Relaxed structures from a DFT study of interstitial H in amorphous In-Ga-Zn oxide (In:Ga:Zn = 4:2:3)

They can include metastable forms and reference structures, such as a clean host or a free molecule. Learned potentials proposed many of the starting structures, and made any amorphous part.

A periodic cell (Ga16HIn32O96Zn24, charge -1), relaxed in r2SCAN:
169
Lattice="12.9624 0 0 0 12.9624 0 0 0 12.9624" pbc="T T T"
Ga 0.845 9.03 0.018
In 1.184 5.598 0.294
O 2.384 10.038 0.292
Zn 4.651 4.229 0.502
O 9.589 12.294 0.601
Zn 2.677 1.644 0.682
Zn 1.59 11.818 0.668
Zn 5.026 11.76 0.762
O 12.676 11.965 0.786
Ga 9.647 1.102 1.011
In 6.341 1.683 1.017
O 9.755 5.112 0.96
O 7.64 7.566 1.148
O 12.936 4.075 1.21
O 3.146 12.716 1.216
In 9.78 7.309 1.288
O 4.093 7.412 1.273
O 12.496 9.038 1.268
In 7.479 9.63 1.338
Zn 5.946 6.71 1.391
In 11.02 10.761 1.361
O 11.29 1.685 1.505
O 6.248 3.637 1.55
O 1.097 1.765 1.813
Zn 3.518 9.247 1.751
O 5.294 10.088 1.847
Zn 11.26 4.771 2.008
O 9.582 9.371 2.009
O 5.625 0.055 2.153
O 8.245 1.252 2.229
O 1.22 6.353 2.168
O 3.709 4.453 2.333
In 12.675 0.235 2.594
O 11.218 6.758 2.714
In 3.159 6.473 2.918
Ga 0.398 3.144 3.001
In 0.12 7.91 2.985
Zn 7.344 12.631 3.048
O 2.241 8.768 3.142
O 11.125 11.956 3.147
O 6.014 6.045 3.213
O 7.606 10.724 3.208
In 3.463 12.773 3.235
Ga 6.256 4.226 3.274
O 11.815 4.056 3.72
Ga 3.479 3.348 3.783
O 1.408 12.205 3.804
Zn 8.526 1.993 4.044
O 7.876 3.832 3.998
Zn 9.131 9.582 3.96
O 1.729 3.783 4.143
In 5.738 10.251 4.065
O 12.834 1.659 4.192
O 3.649 1.55 4.268
O 12.741 9.427 4.411
Zn 1.778 10.258 4.391
O 3.891 11.136 4.415
Zn 11.221 5.861 4.46
Ga 6.623 7.102 4.567
O 8.241 7.953 4.577
O 5.244 8.307 4.592
H 11.829 9.805 4.594
O 7.08 0.746 4.715
O 5.115 3.639 4.651
O 2.972 6.315 4.955
O 12.946 6.673 4.993
In 10.376 12.222 5.093
Zn 11.486 2.678 5.189
O 10.379 10.077 5.304
In 1.011 0.402 5.586
In 5.487 1.758 5.576
O 9.646 2.308 5.598
In 1.287 5.193 5.611
O 9.891 5.569 5.757
In 3.631 8.041 5.946
O 6.422 11.027 5.918
Zn 7.863 12.302 5.925
In 8.158 4.289 5.964
O 1.923 9.226 6.134
O 6.952 6.134 6.155
O 12.076 12.821 6.198
In 0.044 8.293 6.356
Zn 4.16 11.415 6.396
In 8.955 7.359 6.507
O 12.533 3.811 6.55
O 4.763 0.332 6.905
O 2.29 12.093 6.862
O 1.773 1.784 6.964
O 6.883 2.734 6.972
O 10.956 7.75 7.073
O 4.377 9.624 7.19
Zn 10.946 4.654 7.261
O 12.518 9.993 7.445
O 1.99 4.629 7.471
O 4.368 6.786 7.543
O 8.426 9.233 7.514
Zn 6.439 9.904 7.525
In 10.464 9.876 7.456
In 8.976 1.885 7.666
Ga 0.877 3.159 7.776
O 9.17 3.98 7.763
O 7.87 0.031 7.897
Zn 3.116 0.745 7.898
Ga 6.316 6.464 7.953
In 1.285 10.775 8.064
Zn 11.764 12.905 8.094
O 0.399 7.329 8.288
O 10.779 1.549 8.544
O 8.233 6.563 8.467
O 10.353 11.633 8.472
Zn 5.917 12.852 8.453
O 5.784 4.82 8.747
In 3.606 5.173 8.679
O 6.228 8.198 8.698
Ga 6.423 3.089 8.79
Ga 11.546 7.248 8.842
O 11.003 5.461 9.034
In 4.186 8.57 9.034
O 5.814 11.059 9.109
Ga 8.783 12.037 9.209
O 5.557 1.592 9.349
O 0.201 12.236 9.312
O 0.381 2.652 9.445
Zn 8.98 4.998 9.426
O 10.458 8.678 9.548
O 2.29 9.621 9.526
In 8.312 8.461 9.564
O 8.041 2.689 9.695
O 3.146 0.345 9.783
O 3.344 3.502 9.843
O 3.19 6.839 10.023
Zn 11.446 2.258 10.123
In 1.209 7.712 10.195
O 8.301 10.61 10.271
In 1.227 0.906 10.357
Zn 11.995 5.158 10.69
O 12.202 7.149 10.73
O 9.027 0.062 10.79
In 6.237 10.268 11.041
In 4.653 1.027 11.132
Ga 8.096 1.611 11.163
Ga 2.259 3.846 11.206
O 4.407 9.066 11.184
In 3.028 10.757 11.223
O 0.814 4.979 11.284
O 8.533 5.147 11.284
O 7.199 8.341 11.287
Ga 11.162 8.733 11.333
O 12.198 0.909 11.418
O 0.011 9.564 11.384
In 12.391 11.716 11.378
O 11.184 3.603 11.596
O 1.531 12.13 11.674
O 4.734 11.852 11.81
O 6.612 1.035 12.037
O 1.638 2.275 12.038
Zn 7.48 6.619 12.014
O 10.667 10.588 11.954
Ga 8.973 11.493 11.966
In 3.936 7.029 12.07
O 1.717 7.517 12.333
O 9.991 7.797 12.317
Ga 9.542 4.133 12.41
O 3.085 4.952 12.534
O 5.676 5.909 12.569
O 8.962 2.346 12.668
O 7.322 10.961 12.76
O 4.375 2.191 12.935
In 12.594 2.357 12.944

A periodic cell (Ga16HIn32O96Zn24, charge -1), relaxed in HSE06:
169
Lattice="12.9624 0 0 0 12.9624 0 0 0 12.9624" pbc="T T T"
Ga 0.845 9.02 0.02
In 1.185 5.593 0.292
O 2.388 10.024 0.282
Zn 4.638 4.226 0.513
O 9.591 12.29 0.594
Zn 2.668 1.626 0.672
Zn 1.596 11.799 0.665
Zn 5.016 11.759 0.769
O 12.681 11.96 0.791
Ga 9.644 1.099 1.003
In 6.334 1.683 1.016
O 9.758 5.117 0.958
O 7.637 7.6 1.143
O 12.943 4.074 1.214
O 3.136 12.709 1.245
In 9.765 7.314 1.292
O 4.085 7.404 1.273
O 12.512 9.059 1.28
Zn 5.949 6.727 1.397
In 7.484 9.65 1.352
In 11.021 10.767 1.366
O 11.291 1.675 1.486
O 6.221 3.617 1.575
Zn 3.527 9.242 1.745
O 1.087 1.763 1.816
O 5.298 10.088 1.856
Zn 11.273 4.79 2.002
O 9.583 9.383 2.007
O 5.635 0.059 2.13
O 1.194 6.375 2.145
O 8.251 1.255 2.223
O 3.701 4.486 2.341
In 12.67 0.244 2.587
O 11.204 6.766 2.719
In 3.118 6.49 2.902
Ga 0.393 3.134 3.007
In 0.1 7.916 2.981
Zn 7.339 12.64 3.043
O 2.229 8.764 3.116
O 11.143 11.958 3.141
O 6.074 6.049 3.209
O 7.593 10.723 3.217
Ga 6.266 4.232 3.286
In 3.445 12.777 3.254
O 11.814 4.05 3.714
Ga 3.487 3.368 3.779
O 1.408 12.208 3.825
O 7.871 3.822 4.021
Zn 9.129 9.575 3.966
Zn 8.52 1.985 4.057
O 1.731 3.78 4.137
In 5.736 10.251 4.076
O 3.691 1.567 4.222
O 12.827 1.648 4.193
O 12.733 9.402 4.423
Zn 1.771 10.236 4.386
O 3.901 11.147 4.411
Zn 11.233 5.853 4.466
Ga 6.639 7.101 4.577
O 8.255 7.947 4.602
O 5.266 8.309 4.611
H 11.824 9.778 4.611
O 7.061 0.751 4.711
O 5.114 3.649 4.654
O 2.976 6.319 4.933
O 12.958 6.66 5.008
In 10.379 12.213 5.08
Zn 11.486 2.681 5.191
O 10.398 10.076 5.292
In 0.981 0.377 5.599
In 5.487 1.768 5.57
O 9.643 2.313 5.616
In 1.306 5.191 5.6
O 9.893 5.569 5.764
In 3.648 8.028 5.945
O 6.416 11.024 5.919
Zn 7.858 12.307 5.92
In 8.167 4.287 5.972
O 1.941 9.185 6.097
O 6.958 6.126 6.158
O 12.062 12.811 6.208
In 0.072 8.284 6.363
Zn 4.135 11.407 6.399
In 8.968 7.35 6.517
O 12.528 3.806 6.558
O 4.75 0.344 6.891
O 1.76 1.769 6.94
O 2.265 12.075 6.892
O 6.875 2.738 6.972
O 10.967 7.753 7.072
O 4.364 9.617 7.2
Zn 10.945 4.659 7.272
O 2 4.615 7.447
In 10.481 9.87 7.429
O 4.362 6.783 7.541
O 8.446 9.223 7.504
Zn 6.434 9.905 7.525
O 12.538 9.973 7.457
In 8.97 1.894 7.673
Ga 0.883 3.15 7.759
O 9.165 3.98 7.769
O 7.873 0.043 7.899
Zn 3.108 0.748 7.893
Ga 6.316 6.458 7.947
In 1.255 10.803 8.122
Zn 11.734 12.905 8.104
O 0.412 7.335 8.291
O 10.327 11.618 8.429
Zn 5.919 12.861 8.434
O 8.231 6.569 8.46
O 10.743 1.533 8.579
O 5.774 4.819 8.738
In 3.596 5.186 8.67
O 6.224 8.193 8.676
Ga 6.412 3.087 8.787
Ga 11.559 7.26 8.84
O 11.006 5.478 9.037
In 4.193 8.57 9.032
O 5.831 11.065 9.116
Ga 8.781 12.036 9.201
O 0.175 12.242 9.34
O 5.551 1.591 9.356
O 0.387 2.627 9.422
Zn 8.985 5.016 9.425
In 8.325 8.471 9.534
O 2.294 9.635 9.538
O 10.463 8.671 9.552
O 8.022 2.686 9.695
O 3.134 0.39 9.79
O 3.323 3.543 9.835
O 3.189 6.854 10.02
Zn 11.465 2.253 10.131
In 1.218 7.731 10.188
O 8.31 10.608 10.261
In 1.223 0.905 10.373
Zn 11.988 5.18 10.701
O 12.227 7.165 10.715
O 9.006 0.055 10.786
In 6.255 10.252 11.028
In 4.662 1.014 11.132
Ga 8.091 1.611 11.159
Ga 2.252 3.847 11.21
O 7.22 8.329 11.243
O 4.42 9.06 11.173
In 3.041 10.739 11.241
O 0.799 4.96 11.309
O 8.536 5.144 11.286
Ga 11.173 8.744 11.328
O 12.216 0.912 11.437
O 0.015 9.571 11.396
In 12.405 11.723 11.412
O 11.183 3.612 11.599
O 1.546 12.118 11.669
O 4.731 11.845 11.81
O 10.679 10.602 11.943
O 6.609 1.053 12.042
O 1.628 2.281 12.041
Zn 7.448 6.607 11.984
Ga 8.98 11.488 11.956
In 3.924 7.023 12.07
O 1.716 7.512 12.325
O 10.059 7.793 12.345
Ga 9.541 4.134 12.414
O 3.077 4.957 12.534
O 5.66 5.922 12.575
O 8.97 2.344 12.656
O 7.338 10.929 12.743
O 4.365 2.18 12.922
In 12.591 2.371 12.947
